Relaxed structures from a DFT study of the aqueous equilibrium [Sn(OH)4(H2O)2] + H3PO4 ⇌ [Sn(H2PO4)(OH)3(H2O)2] + H2O; ligand, in any protonation state: phosphate

They can include metastable forms and fragments. Learned potentials proposed many of the starting structures.

A dissolved species (9 H, 9 O, 1 P and 1 Sn atoms, singlet), relaxed in B3LYP-D4 in a continuum of water:
20
pbc="F F F"
Sn -0.599 0.013 0.158
O 0.737 1.567 -0.247
P 2.01 1.427 -1.125
O 2.887 0.279 -0.455
O 1.523 0.868 -2.533
O 2.816 2.654 -1.306
O -1.885 -1.722 0.747
O -0.642 -0.481 -1.822
O 0.973 -1.152 0.704
O -0.495 0.641 2.294
O -2.233 1.158 0.218
H 2.305 -0.396 0.01
H 0.713 0.277 -2.437
H -1.543 -2.286 1.464
H -2.8 -1.491 0.99
H -0.631 -1.441 -1.969
H 0.882 -2.059 0.37
H -0.067 0.01 2.901
H -1.335 0.904 2.71
H -2.616 1.23 -0.671

A dissolved species (9 H, 9 O, 1 P and 1 Sn atoms, singlet), relaxed in B3LYP-D4 in a continuum of water:
20
pbc="F F F"
Sn 0.696 -0.092 -0.742
O -1.261 0.114 -0.029
P -1.714 -0.198 1.417
O -3.289 -0.083 1.495
O -1.397 -1.725 1.678
O -1.113 0.72 2.429
O 0.247 1.986 -1.472
O 2.618 0.295 -1.183
O 0.832 -1.822 0.345
O 1.17 1.126 1.079
O -0.038 -0.879 -2.438
H -3.786 -0.676 0.903
H -0.504 -1.953 1.245
H -0.704 2.186 -1.539
H 0.631 2.196 -2.342
H 2.927 -0.29 -1.894
H 1.645 -1.868 0.874
H 0.417 1.094 1.738
H 1.968 0.83 1.55
H 0.656 -0.962 -3.112

A dissolved species (9 H, 9 O, 1 P and 1 Sn atoms, singlet), relaxed in B3LYP-D4 in a continuum of water:
20
pbc="F F F"
Sn -0.264 0.315 -0.872
O -0.323 0.263 1.245
P 0.741 -0.413 2.131
O 0.669 -1.968 1.837
O 0.326 -0.266 3.651
O 2.111 0.157 1.953
O 1.888 0.834 -0.614
O 0.177 -1.665 -0.703
O -0.898 2.209 -0.663
O -2.39 -0.345 -0.78
O -0.099 0.247 -2.881
H 0.521 -2.088 0.843
H -0.544 -0.634 3.888
H 2.097 1.76 -0.829
H 2.163 0.684 0.34
H 0.773 -1.968 -1.407
H -1.069 2.61 -1.531
H -2.598 -1.169 -1.256
H -3.041 0.318 -1.074
H -0.242 1.12 -3.279

A dissolved species (7 H, 8 O, 1 P and 1 Sn atoms, singlet), relaxed in B3LYP-D4 in a continuum of water:
17
pbc="F F F"
Sn 0.357 0.115 -0.467
O -0.621 -1.451 0.57
P -1.772 -0.57 1.186
O -1.355 0.817 0.566
O -1.552 -0.498 2.77
O -3.165 -1.019 0.957
O 0.657 1.886 -1.331
O -0.942 -0.463 -2.171
O 1.874 -1.07 -0.983
O 1.431 0.644 1.41
H -1.161 -1.411 -2.232
H 2.49 -0.605 -1.572
H 1.481 1.885 -1.847
H 1.156 1.483 1.822
H -0.655 -0.228 3.037
H -0.627 -0.192 -3.052
H 2.402 0.675 1.337

A dissolved species (9 H, 9 O, 1 P and 1 Sn atoms, singlet), relaxed in B3LYP-D4 in a continuum of water:
20
pbc="F F F"
Sn -0.302 0.357 0.725
O 0.255 -1.503 -0.097
P 0.808 -1.695 -1.524
O 2.157 -0.865 -1.612
O -0.169 -1.334 -2.593
O 1.248 -3.201 -1.715
O -1.028 2.456 1.085
O 1.257 1.221 -0.256
O -2.136 -0.238 1.28
O 0.691 0.2 2.468
O -1.321 0.694 -1.249
H 1.904 -3.532 -1.075
H -1.558 2.573 1.894
H -0.331 3.135 1.112
H 1.891 1.596 0.377
H 2.022 0.02 -1.146
H -2.162 -0.419 2.233
H 0.106 -0.099 3.182
H -1.043 -0.009 -1.905
H -2.29 0.644 -1.185

A dissolved species (7 H, 8 O, 1 P and 1 Sn atoms, singlet), relaxed in B3LYP-D4 in a continuum of water:
17
pbc="F F F"
Sn 0.197 -0.548 -0.548
O 0.388 1.5 -0.815
P 0.012 2.573 0.242
O 0.205 3.982 -0.158
O -1.51 2.307 0.627
O 0.878 2.246 1.539
O -0.107 -2.726 -0.128
O -1.748 -0.261 -0.21
O 1.344 -0.408 1.078
O 0.951 -0.891 -2.333
H 1.034 -1.845 -2.504
H -0.706 -3.188 -0.745
H 1.208 -1.134 1.709
H -2.17 -0.995 0.267
H -1.799 1.371 0.446
H 0.701 -3.269 -0.075
H 1.12 1.285 1.609

A dissolved species with 12 outer waters (33 H, 21 O, 1 P and 1 Sn atoms, singlet), relaxed in B3LYP-D4 in a continuum of water:
56
pbc="F F F"
Sn -0.1 -0.454 -0.16
O 1.09 1.279 -0.091
P 2.262 1.554 -1.049
O 3.286 0.348 -0.858
O 1.706 1.451 -2.529
O 2.943 2.863 -0.85
O -1.212 -2.278 -0.101
O -0.128 -0.419 -2.22
O 1.646 -1.542 -0.043
O -0.043 -0.389 2.009
O -1.746 0.713 0.026
H 2.798 -0.466 -0.493
H 0.984 0.742 -2.592
H -1.11 -2.861 0.718
H -2.207 -2.195 -0.316
H 0.304 -1.235 -2.557
H 1.67 -2.156 -0.811
H 0.447 -1.151 2.42
H -0.952 -0.292 2.417
H -2.312 0.63 -0.768
O -2.595 0.199 2.502
H -2.459 0.446 1.549
H -2.576 1.07 2.968
O -2.833 -0.042 -2.522
H -1.866 -0.195 -2.653
H -3.122 0.537 -3.243
O 1.5 -2.53 2.459
H 1.788 -2.31 1.536
H 2.296 -2.587 3.007
O 1.187 4.506 0.617
H 1.845 3.97 0.121
H 1.583 4.634 1.492
O -2.305 2.794 3.415
H -1.595 2.887 4.067
H -1.896 3.053 2.548
O -4.83 -1.177 1.642
H -5.587 -0.575 1.577
H -4.117 -0.647 2.072
O -0.86 -3.832 1.987
H 0.006 -3.493 2.312
H -1.493 -3.639 2.696
O -1.362 3.318 0.909
H -0.441 3.641 0.789
H -1.398 2.413 0.522
O -3.706 -2.008 -0.731
H -3.613 -1.274 -1.375
H -4.162 -1.636 0.064
O 3.86 -1.182 -3.231
H 3.77 -0.549 -2.491
H 3.773 -0.64 -4.03
O 5.564 3.201 -1.678
H 4.638 3.074 -1.369
H 6.103 2.72 -1.032
O 1.591 -2.616 -2.639
H 1.564 -3.49 -3.054
H 2.421 -2.182 -2.958
